Relaxed point defects in Zr4C3N (R-3m)

Each is one defect in a periodic cell, named by the atoms that it adds and removes. Nearby atoms may have rearranged, and its site needn't be the most stable one. Unless it was free, the lattice is the bulk crystal's, which may come from another functional.

One Zr vacancy (C27N9Zr35), relaxed in r2SCAN:
71
Lattice="9.9416 0 0 -4.9708 -8.6097 0 13.2554 7.653 -10.8056" pbc="T T T"
C 8.284 -0.957 -10.781
C 18.228 4.784 -10.796
Zr 13.257 -1.908 -9.455
Zr 11.601 0.958 -9.469
Zr 14.911 0.957 -9.466
Zr 9.947 3.825 -9.455
Zr 13.255 3.825 -9.466
Zr 16.566 3.825 -9.453
Zr 6.652 -1.899 -9.424
Zr 9.917 -1.899 -9.421
Zr 8.284 0.928 -9.421
C 10.024 0.048 -8.098
C 16.487 0.047 -8.101
C 13.255 5.645 -8.101
C 4.982 -2.863 -8.042
C 11.588 -2.862 -8.04
C 13.256 -0.003 -8.043
C 8.286 2.857 -8.04
C 11.596 2.872 -8.043
C 14.915 2.871 -8.044
Zr 6.666 -3.781 -6.782
Zr 9.906 -3.782 -6.782
Zr 5.029 -0.946 -6.782
Zr 11.542 -0.947 -6.782
Zr 6.649 1.861 -6.782
Zr 9.922 1.86 -6.782
Zr 13.257 1.914 -6.793
Zr 18.227 4.784 -6.756
N 1.67 -4.776 -5.383
N 4.959 -4.777 -5.381
N 8.284 -4.763 -5.415
N 3.313 -1.927 -5.381
N 4.987 0.946 -5.415
N 11.582 0.947 -5.412
N 6.52 -1.976 -5.307
N 10.049 -1.976 -5.305
N 8.284 1.081 -5.305
Zr 8.285 -2.831 -4.1
Zr 6.661 -0.02 -4.1
Zr 9.908 -0.019 -4.094
Zr 0.01 -5.734 -4.038
Zr 3.314 -5.739 -4.028
Zr 6.614 -5.734 -4.037
Zr 1.658 -2.87 -4.028
Zr 4.969 -2.871 -4.024
Zr 3.312 -0.014 -4.037
C 6.632 -3.833 -2.757
C 9.936 -3.832 -2.755
C 8.285 -0.956 -2.781
C 4.968 -0.949 -2.757
C 11.6 -0.949 -2.751
C 6.62 1.911 -2.755
C 9.949 1.91 -2.751
C 13.254 1.913 -2.772
C 3.314 -3.827 -2.72
Zr 8.279 -4.775 -1.357
Zr 4.975 0.948 -1.357
Zr 3.313 -7.654 -1.346
Zr 1.658 -4.782 -1.341
Zr 4.973 -4.79 -1.325
Zr -0.002 -1.914 -1.346
Zr 3.308 -1.908 -1.325
Zr 6.633 -1.91 -1.341
Zr 1.652 0.954 -1.347
C -0.003 -5.741 -0.015
C 3.315 -5.738 -0.003
C 6.63 -5.737 -0.003
C 1.659 -2.87 -0.003
C 8.281 -2.871 -0.012
C 3.317 0 -0.003
C 6.625 -0.003 -0.012

One N vacancy (C27N8Zr36), relaxed in r2SCAN:
71
Lattice="9.9416 0 0 -4.9708 -8.6097 0 13.2554 7.653 -10.8056" pbc="T T T"
Zr 6.626 -1.914 -9.451
Zr 11.6 0.957 -9.465
Zr 14.912 0.963 -9.475
Zr 18.224 0.963 -9.474
Zr 13.261 3.823 -9.475
Zr 16.567 3.825 -9.467
Zr 19.878 3.826 -9.478
Zr 14.917 6.691 -9.474
Zr 18.223 6.692 -9.478
C 4.975 -2.868 -8.031
C 8.282 -2.867 -8.033
C 11.598 -2.873 -8.045
C 6.629 -0.004 -8.033
C 9.928 -0.008 -8.042
C 13.268 -0.009 -8.042
C 8.282 2.871 -8.045
C 11.597 2.885 -8.042
C 14.914 2.871 -8.046
Zr 11.597 -0.966 -6.772
Zr 8.351 -0.918 -6.813
Zr 14.842 -0.915 -6.811
Zr 9.933 1.916 -6.772
Zr 13.264 1.918 -6.767
Zr 16.569 1.907 -6.785
Zr 11.599 4.702 -6.811
Zr 14.906 4.786 -6.785
Zr 18.23 4.785 -6.786
N 9.947 -1.914 -5.402
N 13.25 -1.913 -5.404
N 8.287 0.961 -5.402
N 11.597 0.956 -5.401
N 14.912 0.958 -5.403
N 6.63 3.828 -5.404
N 9.94 3.822 -5.404
N 13.256 3.825 -5.403
Zr -0.009 -5.745 -4.038
Zr 3.323 -5.743 -4.034
Zr 6.628 -5.733 -4.02
Zr 1.659 -2.861 -4.034
Zr 4.904 -2.908 -3.992
Zr 8.355 -2.911 -3.995
Zr 3.32 -0.003 -4.02
Zr 9.938 -0.002 -4.019
Zr 6.627 0.082 -3.995
C 3.327 -3.819 -2.763
C 6.626 -3.823 -2.773
C 9.929 -3.818 -2.764
C 4.973 -0.96 -2.773
C 8.281 -0.959 -2.775
C 11.599 -0.954 -2.761
C 6.629 1.898 -2.764
C 9.944 1.912 -2.761
C 13.254 1.912 -2.76
Zr 6.63 -1.912 -1.355
Zr -3.312 -7.652 -1.338
Zr 3.319 -7.653 -1.328
Zr -0.006 -7.65 -1.331
Zr -1.657 -4.79 -1.331
Zr 1.656 -4.784 -1.341
Zr 4.973 -4.79 -1.332
Zr 0.003 -1.909 -1.328
Zr 3.309 -1.908 -1.332
C -3.313 -5.739 0
C 0 -5.74 0
C 3.313 -5.741 0
C -1.657 -2.869 0
C 1.656 -2.87 0
C 4.975 -2.867 -0.001
C 3.315 0.001 0
C 6.628 -0.001 0
C 9.937 -0.003 0.001
